Relaxed structures from a DFT study of Cr on Sc's site at the coherent twin boundary on (111) in Al3Sc (Pm-3m)

They can include metastable forms and reference structures, such as a clean host or a free molecule. Learned potentials proposed many of the starting structures, and made any amorphous part.

A guest at one site (Al126CrSc41, net moment 3.1 μB), relaxed in r2SCAN:
168
Lattice="8.6692 -5.0052 0 0 10.0104 0 0 0 32.9508" pbc="T T T"
Sc 5.755 -3.323 1.23
Al 4.322 -0.83 1.25
Al 7.227 -0.847 1.25
Sc 2.914 1.682 1.23
Al 5.79 1.677 1.25
Al 1.443 4.158 1.25
Al 4.347 4.176 1.25
Sc 0 6.645 1.23
Al 2.88 6.682 1.25
Al 1.416 -0.817 1.293
Al 0 1.635 1.293
Al 7.253 4.188 1.293
Al 4.335 -2.503 3.594
Al 7.251 -2.548 3.595
Cr 0 0 3.623
Al 2.837 0 3.595
Sc 5.779 0 3.601
Al 1.418 2.457 3.595
Al 4.334 2.502 3.594
Al 7.251 2.549 3.595
Al 0 5.006 3.594
Sc 2.89 5.005 3.601
Al 5.832 5.005 3.595
Al 1.419 7.554 3.595
Al 7.247 -4.184 5.897
Al 5.789 -1.678 5.932
Al 1.423 0.821 5.897
Al 4.322 0.83 5.932
Al 7.227 0.847 5.932
Al 2.88 3.328 5.932
Al 4.348 5.835 5.932
Al 1.442 5.853 5.932
Al 0 8.368 5.897
Sc 2.913 -1.682 5.968
Sc 5.757 3.324 5.968
Sc 0 3.363 5.968
Sc 5.782 -3.338 8.277
Al 1.367 -0.789 8.269
Al 4.41 -0.792 8.282
Al 7.15 -0.79 8.282
Al 0 1.579 8.269
Al 5.778 1.582 8.282
Sc 2.887 1.667 8.277
Al 1.519 4.215 8.282
Al 4.26 4.213 8.282
Al 7.302 4.216 8.269
Al 2.891 6.588 8.282
Sc 0 6.676 8.277
Al 7.22 -4.169 10.625
Sc 2.888 -1.667 10.61
Al 5.78 -1.672 10.625
Al 1.449 0.837 10.625
Al 4.332 0.836 10.625
Al 7.227 0.836 10.625
Sc 0 3.335 10.61
Al 2.89 3.334 10.625
Sc 5.781 3.338 10.61
Al 1.442 5.841 10.625
Al 4.337 5.841 10.625
Al 0 8.337 10.625
Al 4.336 -2.503 12.982
Al 7.223 -2.504 12.98
Sc 0 0 12.972
Al 2.889 0.002 12.98
Sc 5.779 0 12.971
Al 1.446 2.501 12.98
Al 4.333 2.502 12.982
Al 7.226 2.502 12.98
Al 0 5.007 12.982
Sc 2.89 5.005 12.971
Al 5.78 5.007 12.98
Al 1.443 7.507 12.98
Sc 5.779 -3.337 15.346
Al 1.444 -0.833 15.343
Al 4.336 -0.834 15.343
Al 7.223 -0.833 15.343
Al 0 1.667 15.343
Sc 2.89 1.669 15.346
Al 5.779 1.667 15.343
Al 1.446 4.172 15.343
Al 4.333 4.172 15.343
Al 7.226 4.172 15.343
Sc 0 6.673 15.346
Al 2.89 6.672 15.343
Al 7.225 -4.172 17.706
Sc 2.89 -1.669 17.703
Al 5.78 -1.667 17.706
Al 1.444 0.834 17.706
Al 4.336 0.833 17.706
Al 7.223 0.834 17.706
Sc 0 3.337 17.703
Al 2.889 3.338 17.706
Sc 5.779 3.337 17.703
Al 1.446 5.839 17.706
Al 4.333 5.838 17.706
Al 0 8.343 17.706
Al 4.333 -2.502 20.069
Al 7.226 -2.502 20.069
Sc 0 0 20.078
Al 2.89 -0.002 20.069
Sc 5.779 0 20.077
Al 1.443 2.504 20.069
Al 4.336 2.504 20.069
Al 7.223 2.504 20.069
Al 0 5.003 20.069
Sc 2.89 5.005 20.077
Al 5.78 5.003 20.069
Al 1.447 7.509 20.069
Sc 5.78 -3.337 22.44
Al 1.447 -0.835 22.424
Al 4.333 -0.835 22.424
Al 7.226 -0.835 22.424
Al 0 1.671 22.424
Sc 2.89 1.668 22.44
Al 5.779 1.671 22.424
Al 1.443 4.17 22.424
Al 4.336 4.17 22.424
Al 7.222 4.17 22.424
Sc 0 6.674 22.44
Al 2.89 6.676 22.424
Al 7.296 -4.213 24.772
Sc 2.889 -1.668 24.771
Al 5.779 -1.585 24.772
Al 1.373 0.793 24.772
Al 4.407 0.793 24.772
Al 7.152 0.792 24.772
Sc 0 3.336 24.771
Sc 5.78 3.337 24.771
Al 2.89 3.42 24.772
Al 1.517 5.797 24.772
Al 4.262 5.798 24.772
Al 0 8.425 24.772
Sc 5.779 -3.337 27.102
Al 1.447 -0.835 27.122
Al 4.333 -0.835 27.119
Al 7.226 -0.835 27.119
Al 0 1.671 27.122
Sc 2.89 1.668 27.102
Al 5.779 1.671 27.119
Al 1.443 4.17 27.119
Al 4.336 4.17 27.119
Al 7.223 4.17 27.122
Sc 0 6.673 27.102
Al 2.89 6.676 27.119
Al 4.333 -2.501 29.471
Al 7.226 -2.501 29.474
Sc 0 0 29.481
Al 2.89 -0.002 29.474
Sc 5.779 0 29.465
Al 1.443 2.504 29.474
Al 4.337 2.504 29.471
Al 7.222 2.504 29.474
Al 0 5.003 29.471
Sc 2.89 5.005 29.465
Al 5.779 5.003 29.474
Al 1.447 7.509 29.474
Al 7.227 -4.173 31.85
Sc 2.886 -1.666 31.841
Al 5.779 -1.667 31.832
Al 1.442 0.832 31.85
Al 4.337 0.834 31.832
Al 7.223 0.832 31.832
Sc 0 3.333 31.841
Al 2.891 3.339 31.832
Sc 5.783 3.339 31.841
Al 1.446 5.838 31.832
Al 4.332 5.839 31.832
Al 0 8.346 31.85

A guest at one site (Al126CrSc41, net moment 3.3 μB), relaxed in r2SCAN:
168
Lattice="8.6692 -5.0052 0 0 10.0104 0 0 0 32.9508" pbc="T T T"
Sc 5.779 -3.337 1.24
Al 1.444 -0.833 1.244
Al 4.335 -0.833 1.244
Al 7.223 -0.833 1.241
Al 0.001 1.667 1.244
Al 5.779 1.667 1.244
Al 1.446 4.171 1.244
Al 4.333 4.171 1.244
Al 7.226 4.172 1.241
Sc 0 6.674 1.24
Al 2.89 6.671 1.241
Sc 2.89 1.668 1.257
Al 7.221 -2.502 3.602
Sc 0.003 0.002 3.615
Al 2.89 0.003 3.62
Sc 5.776 0.002 3.615
Al 8.667 0.003 3.602
Al 1.448 2.501 3.62
Al 4.332 2.501 3.62
Al 7.228 2.503 3.602
Sc 2.89 5.001 3.615
Al 5.782 5.008 3.602
Al 1.443 7.504 3.602
Al 4.336 7.504 3.602
Al 7.24 -4.161 5.963
Al 5.763 -1.66 5.963
Sc 8.639 -1.651 5.961
Al 1.472 0.85 6.004
Al 4.307 0.85 6.004
Al 7.209 0.844 5.963
Al 2.89 3.305 6.004
Sc 5.81 3.354 5.961
Al 1.444 5.821 5.963
Al 4.335 5.821 5.963
Sc 2.89 8.307 5.961
Al 0.016 8.351 5.963
Sc 5.779 -3.337 8.292
Al 1.419 -0.757 8.292
Al 4.361 -0.757 8.292
Al 7.116 -0.771 8.292
Al 0.053 1.607 8.292
Al 5.726 1.607 8.292
Cr 2.89 1.668 8.292
Al 1.524 4.155 8.292
Al 4.255 4.155 8.292
Al 7.333 4.234 8.292
Al 2.89 6.548 8.292
Sc 0 6.674 8.292
Al 7.24 -4.161 10.62
Al 5.763 -1.66 10.62
Sc 8.639 -1.651 10.622
Al 1.472 0.85 10.58
Al 4.307 0.85 10.58
Al 7.209 0.844 10.62
Al 2.89 3.305 10.58
Sc 5.81 3.354 10.622
Al 1.444 5.821 10.62
Al 4.335 5.821 10.62
Sc 2.89 8.307 10.622
Al 0.016 8.351 10.62
Al 7.221 -2.502 12.981
Sc 0.003 0.002 12.968
Al 2.89 0.003 12.963
Sc 5.776 0.002 12.968
Al 8.667 0.003 12.981
Al 1.448 2.501 12.963
Al 4.332 2.501 12.963
Al 7.228 2.503 12.981
Sc 2.89 5.001 12.968
Al 5.782 5.008 12.981
Al 1.443 7.504 12.981
Al 4.336 7.504 12.981
Sc 5.779 -3.337 15.343
Al 1.444 -0.833 15.339
Al 4.335 -0.833 15.339
Al 7.223 -0.833 15.342
Al 0.001 1.667 15.339
Sc 2.89 1.668 15.326
Al 5.779 1.667 15.339
Al 1.446 4.171 15.339
Al 4.333 4.171 15.339
Al 7.226 4.172 15.342
Sc 0 6.674 15.343
Al 2.89 6.671 15.342
Al 7.226 -4.172 17.703
Sc 2.89 -1.669 17.701
Al 5.779 -1.667 17.703
Al 1.444 0.834 17.7
Al 4.335 0.834 17.7
Al 7.223 0.834 17.703
Sc -0.001 3.337 17.701
Al 2.89 3.338 17.7
Sc 5.78 3.337 17.701
Al 1.446 5.838 17.703
Al 4.333 5.838 17.703
Al 0 8.344 17.703
Al 4.333 -2.502 20.065
Al 7.226 -2.501 20.065
Sc 0.001 0 20.073
Al 2.89 -0.002 20.064
Sc 5.779 0 20.073
Al 1.443 2.503 20.064
Al 4.336 2.503 20.064
Al 7.222 2.504 20.065
Al 0 5.003 20.065
Sc 2.89 5.005 20.073
Al 5.78 5.003 20.065
Al 1.447 7.509 20.065
Sc 5.779 -3.337 22.436
Al 1.447 -0.835 22.42
Al 4.333 -0.835 22.42
Al 7.226 -0.835 22.42
Al 0 1.671 22.42
Sc 2.89 1.668 22.434
Al 5.779 1.671 22.42
Al 1.443 4.17 22.42
Al 4.336 4.17 22.42
Al 7.223 4.17 22.42
Sc 0 6.674 22.436
Al 2.89 6.675 22.42
Al 7.297 -4.213 24.767
Sc 2.89 -1.669 24.767
Al 5.779 -1.584 24.767
Al 1.374 0.793 24.767
Al 4.406 0.793 24.767
Al 7.151 0.793 24.767
Sc -0.001 3.337 24.767
Sc 5.78 3.337 24.767
Al 2.89 3.419 24.767
Al 1.517 5.797 24.767
Al 4.262 5.797 24.767
Al 0 8.426 24.767
Sc 5.779 -3.337 27.098
Al 1.447 -0.835 27.114
Al 4.333 -0.835 27.114
Al 7.226 -0.835 27.114
Al 0 1.671 27.114
Sc 2.89 1.668 27.1
Al 5.779 1.671 27.114
Al 1.443 4.17 27.114
Al 4.336 4.17 27.114
Al 7.223 4.17 27.114
Sc 0 6.674 27.098
Al 2.89 6.675 27.114
Al 4.333 -2.502 29.469
Al 7.226 -2.501 29.469
Sc 0.001 0 29.461
Al 2.89 -0.002 29.47
Sc 5.779 0 29.461
Al 1.443 2.503 29.47
Al 4.336 2.503 29.47
Al 7.222 2.504 29.469
Al 0 5.003 29.469
Sc 2.89 5.005 29.461
Al 5.78 5.003 29.469
Al 1.447 7.509 29.469
Al 7.226 -4.172 31.831
Sc 2.89 -1.669 31.833
Al 5.779 -1.667 31.831
Al 1.444 0.834 31.834
Al 4.335 0.834 31.834
Al 7.223 0.834 31.831
Sc -0.001 3.337 31.833
Al 2.89 3.338 31.834
Sc 5.78 3.337 31.833
Al 1.446 5.838 31.831
Al 4.333 5.838 31.831
Al 0 8.344 31.831

A guest at one site (Al126CrSc41, net moment 3.2 μB), relaxed in r2SCAN:
168
Lattice="8.6692 -5.0052 0 0 10.0104 0 0 0 32.9508" pbc="T T T"
Al 1.446 -0.833 1.241
Al 4.335 -0.835 1.241
Al 7.224 -0.835 1.241
Al 0.001 1.669 1.241
Sc 2.891 1.669 1.241
Sc 8.668 1.669 1.241
Al 1.444 4.172 1.241
Al 2.889 6.674 1.241
Sc 5.779 6.673 1.241
Al 5.779 1.668 1.251
Al 4.335 4.171 1.251
Al 7.224 4.171 1.251
Al 7.22 -2.515 3.609
Sc 0.02 0.012 3.599
Al 2.898 0.01 3.609
Sc 5.779 -0.024 3.599
Al 8.661 0.01 3.609
Al 1.458 2.505 3.609
Al 4.355 2.514 3.626
Al 7.204 2.514 3.626
Sc 2.869 5.017 3.599
Al 5.779 4.982 3.626
Al 1.432 7.51 3.609
Al 4.339 7.495 3.609
Al 5.779 -1.665 5.947
Al 1.442 0.832 5.947
Al 4.359 0.888 5.946
Al 7.2 0.888 5.946
Al 2.948 3.331 5.946
Cr 5.779 3.337 5.87
Al 8.611 3.331 5.946
Al 1.448 5.838 5.947
Al 4.369 5.791 5.946
Al 7.19 5.791 5.946
Sc 2.89 -1.668 5.973
Sc 0 3.337 5.973
Al 5.779 1.674 8.237
Al 4.339 4.168 8.237
Al 7.22 4.168 8.237
Al 8.643 -3.444 8.273
Sc 5.779 -3.293 8.299
Al 4.414 -0.758 8.273
Al 7.145 -0.758 8.273
Sc 2.852 1.646 8.299
Al 1.551 4.201 8.273
Al 2.916 6.566 8.273
Sc 0.038 6.652 8.299
Al 1.339 9.207 8.273
Sc 2.89 -1.668 10.59
Al 5.779 -1.654 10.636
Al 1.433 0.827 10.636
Al 4.33 0.841 10.633
Al 7.229 0.841 10.633
Sc 0 3.337 10.59
Al 2.893 3.33 10.633
Sc 5.779 3.337 10.626
Al 8.666 3.33 10.633
Al 1.457 5.832 10.636
Al 4.343 5.84 10.633
Al 7.216 5.84 10.633
Al 4.336 -2.502 12.979
Al 7.223 -2.502 12.979
Al 2.889 0.001 12.979
Sc 5.779 0.005 12.978
Al 1.445 2.501 12.979
Al 4.332 2.501 12.991
Al 7.227 2.501 12.991
Al 0.001 5.006 12.979
Sc 2.894 5.003 12.978
Al 5.779 5.009 12.991
Sc 8.665 5.003 12.978
Al 1.445 7.507 12.979
Al 1.443 -0.834 15.343
Al 4.336 -0.833 15.343
Al 7.223 -0.833 15.343
Al -0.001 1.667 15.343
Al 5.779 1.668 15.347
Al 1.447 4.171 15.343
Al 4.335 4.171 15.347
Al 7.224 4.171 15.347
Al 2.89 6.672 15.343
Sc 5.779 -3.335 15.35
Sc 2.889 1.668 15.35
Sc 0.001 6.673 15.35
Al 7.225 -4.172 17.708
Sc 2.89 -1.668 17.703
Al 5.779 -1.667 17.708
Al 1.444 0.834 17.708
Al 4.335 0.834 17.708
Al 7.223 0.834 17.708
Sc 0 3.337 17.703
Al 2.89 3.338 17.708
Sc 5.779 3.337 17.706
Al 1.446 5.839 17.708
Al 4.334 5.839 17.708
Al 0 8.343 17.708
Al 4.333 -2.502 20.069
Al 7.226 -2.502 20.069
Sc 0 0 20.078
Al 2.89 -0.002 20.069
Sc 5.779 -0.001 20.078
Al 1.443 2.503 20.069
Al 4.336 2.503 20.07
Al 7.223 2.503 20.07
Al 0 5.004 20.069
Sc 2.889 5.005 20.078
Al 5.779 5.004 20.07
Al 1.446 7.508 20.069
Sc 5.779 -3.337 22.44
Al 1.446 -0.835 22.423
Al 4.333 -0.835 22.423
Al 7.226 -0.835 22.423
Al 0 1.67 22.423
Sc 2.89 1.668 22.44
Al 5.779 1.67 22.424
Al 1.443 4.17 22.423
Al 4.336 4.17 22.424
Al 7.223 4.17 22.424
Sc 0 6.673 22.44
Al 2.89 6.676 22.423
Al 7.297 -4.213 24.77
Sc 2.89 -1.668 24.769
Al 5.779 -1.585 24.77
Al 1.372 0.792 24.77
Al 4.407 0.793 24.77
Al 7.152 0.793 24.77
Sc 0 3.337 24.769
Sc 5.779 3.337 24.77
Al 2.89 3.42 24.77
Al 1.517 5.798 24.77
Al 4.262 5.797 24.77
Al 0 8.426 24.77
Sc 5.779 -3.337 27.099
Al 1.446 -0.835 27.116
Al 4.333 -0.835 27.116
Al 7.226 -0.835 27.116
Al 0 1.67 27.116
Sc 2.89 1.668 27.099
Al 5.779 1.671 27.116
Al 1.444 4.17 27.116
Al 4.337 4.17 27.116
Al 7.222 4.17 27.116
Sc 0 6.674 27.099
Al 2.89 6.675 27.116
Al 4.333 -2.502 29.469
Al 7.226 -2.502 29.469
Sc 0 0 29.46
Al 2.89 -0.001 29.469
Sc 5.779 0 29.46
Al 1.444 2.503 29.469
Al 4.336 2.503 29.471
Al 7.223 2.503 29.471
Al 0 5.004 29.469
Sc 2.89 5.005 29.46
Al 5.779 5.004 29.471
Al 1.446 7.508 29.469
Al 7.225 -4.172 31.831
Sc 2.89 -1.668 31.834
Al 5.779 -1.668 31.829
Al 1.444 0.834 31.829
Al 4.335 0.834 31.831
Al 7.224 0.834 31.831
Sc 0 3.337 31.834
Al 2.89 3.337 31.831
Sc 5.779 3.337 31.845
Al 1.446 5.839 31.829
Al 4.334 5.839 31.831
Al 0 8.343 31.831

A guest at one site (Al126CrSc41, net moment 3.1 μB), relaxed in r2SCAN:
168
Lattice="8.6692 -5.0052 0 0 10.0104 0 0 0 32.9508" pbc="T T T"
Sc 5.779 -3.337 1.231
Al 1.471 -0.787 1.235
Al 4.308 -0.787 1.235
Al 7.222 -0.833 1.235
Al 0.054 1.667 1.235
Cr 2.89 1.668 1.235
Al 5.725 1.667 1.235
Al 1.473 4.125 1.235
Al 4.307 4.125 1.235
Al 7.226 4.172 1.235
Sc 0 6.674 1.231
Al 2.89 6.671 1.235
Al 2.89 0.033 3.542
Al 1.474 2.486 3.542
Al 4.306 2.486 3.542
Al 4.334 -2.491 3.58
Al 7.235 -2.508 3.58
Sc 5.805 -0.015 3.604
Al 7.214 2.497 3.58
Al 0.01 4.999 3.58
Sc 2.89 5.034 3.604
Al 5.769 4.999 3.58
Sc 8.644 4.991 3.604
Al 1.445 7.52 3.58
Al 7.222 -4.17 5.94
Al 5.78 -1.671 5.94
Al 1.449 0.836 5.922
Al 4.331 0.836 5.922
Al 7.227 0.835 5.94
Al 2.89 3.333 5.922
Al 1.443 5.841 5.94
Al 4.337 5.841 5.94
Al -0.001 8.339 5.94
Sc 2.89 -1.666 5.95
Sc 0.002 3.336 5.95
Sc 5.777 3.336 5.95
Sc 5.779 -3.337 8.282
Al 1.374 -0.792 8.282
Al 4.406 -0.792 8.282
Al 7.152 -0.793 8.284
Al 0.001 1.586 8.282
Al 5.779 1.586 8.282
Sc 2.89 1.668 8.267
Al 1.517 4.212 8.282
Al 4.263 4.212 8.282
Al 7.296 4.213 8.284
Al 2.89 6.591 8.284
Sc 0 6.674 8.282
Al 7.224 -4.17 10.628
Sc 2.89 -1.669 10.614
Al 5.779 -1.669 10.628
Al 1.447 0.835 10.627
Al 4.333 0.835 10.627
Al 7.224 0.835 10.628
Sc 0 3.337 10.614
Al 2.89 3.335 10.627
Sc 5.78 3.337 10.614
Al 1.444 5.839 10.628
Al 4.335 5.839 10.628
Al 0.001 8.342 10.628
Al 4.336 -2.503 12.984
Al 7.224 -2.503 12.984
Sc 0 0 12.976
Al 2.89 0.002 12.982
Sc 5.779 0 12.976
Al 1.447 2.501 12.982
Al 4.333 2.501 12.982
Al 7.225 2.502 12.984
Al 0 5.006 12.984
Sc 2.89 5.005 12.976
Al 5.779 5.006 12.984
Al 1.444 7.507 12.984
Sc 5.779 -3.337 15.349
Al 1.444 -0.834 15.346
Al 4.335 -0.834 15.346
Al 7.223 -0.834 15.346
Al 0 1.667 15.346
Sc 2.89 1.668 15.348
Al 5.779 1.667 15.346
Al 1.446 4.171 15.346
Al 4.334 4.171 15.346
Al 7.225 4.172 15.346
Sc 0 6.674 15.349
Al 2.89 6.672 15.346
Al 7.226 -4.172 17.709
Sc 2.89 -1.669 17.706
Al 5.779 -1.667 17.709
Al 1.444 0.834 17.709
Al 4.336 0.834 17.709
Al 7.223 0.834 17.709
Sc 0 3.337 17.706
Al 2.89 3.338 17.709
Sc 5.78 3.337 17.706
Al 1.446 5.839 17.709
Al 4.333 5.839 17.709
Al 0 8.343 17.709
Al 4.333 -2.502 20.072
Al 7.226 -2.502 20.072
Sc 0 0 20.08
Al 2.89 -0.002 20.071
Sc 5.779 0 20.08
Al 1.443 2.504 20.071
Al 4.337 2.504 20.071
Al 7.223 2.504 20.072
Al 0 5.003 20.072
Sc 2.89 5.005 20.08
Al 5.78 5.003 20.072
Al 1.447 7.509 20.072
Sc 5.779 -3.337 22.446
Al 1.447 -0.835 22.426
Al 4.333 -0.835 22.426
Al 7.226 -0.835 22.425
Al 0 1.671 22.426
Sc 2.89 1.668 22.439
Al 5.779 1.671 22.426
Al 1.443 4.17 22.426
Al 4.336 4.17 22.426
Al 7.223 4.17 22.425
Sc 0 6.674 22.446
Al 2.89 6.675 22.425
Al 7.299 -4.212 24.774
Sc 8.668 -1.667 24.772
Al 5.778 -1.583 24.774
Al 1.378 0.795 24.776
Al 4.402 0.795 24.776
Al 7.149 0.793 24.774
Sc 5.781 3.338 24.772
Al 2.89 3.414 24.776
Al 1.518 5.795 24.774
Al 4.261 5.795 24.774
Sc 2.89 8.34 24.772
Al 0.002 8.428 24.774
Sc 5.779 -3.337 27.103
Al 1.447 -0.834 27.121
Al 4.333 -0.834 27.121
Al 7.225 -0.835 27.118
Al 0.001 1.67 27.121
Sc 2.89 1.668 27.127
Al 5.778 1.67 27.121
Al 1.444 4.169 27.121
Al 4.335 4.169 27.121
Al 7.223 4.17 27.118
Sc 0 6.674 27.103
Al 2.89 6.675 27.118
Al 4.333 -2.502 29.472
Al 7.225 -2.502 29.472
Sc 0.003 0.002 29.47
Al 2.89 0.001 29.491
Sc 5.777 0.002 29.47
Al 1.446 2.502 29.491
Al 4.334 2.502 29.491
Al 7.224 2.504 29.472
Al -0.001 5.004 29.472
Sc 2.89 5.002 29.47
Al 5.78 5.004 29.472
Al 1.446 7.508 29.472
Al 7.239 -4.167 31.84
Al 5.769 -1.658 31.84
Sc 8.644 -1.654 31.826
Al 7.21 0.838 31.84
Sc 5.805 3.351 31.826
Al 1.449 5.825 31.84
Al 4.331 5.825 31.84
Sc 2.89 8.313 31.826
Al 0.01 8.353 31.84
Al 1.472 0.85 31.879
Al 4.307 0.85 31.879
Al 2.89 3.305 31.879
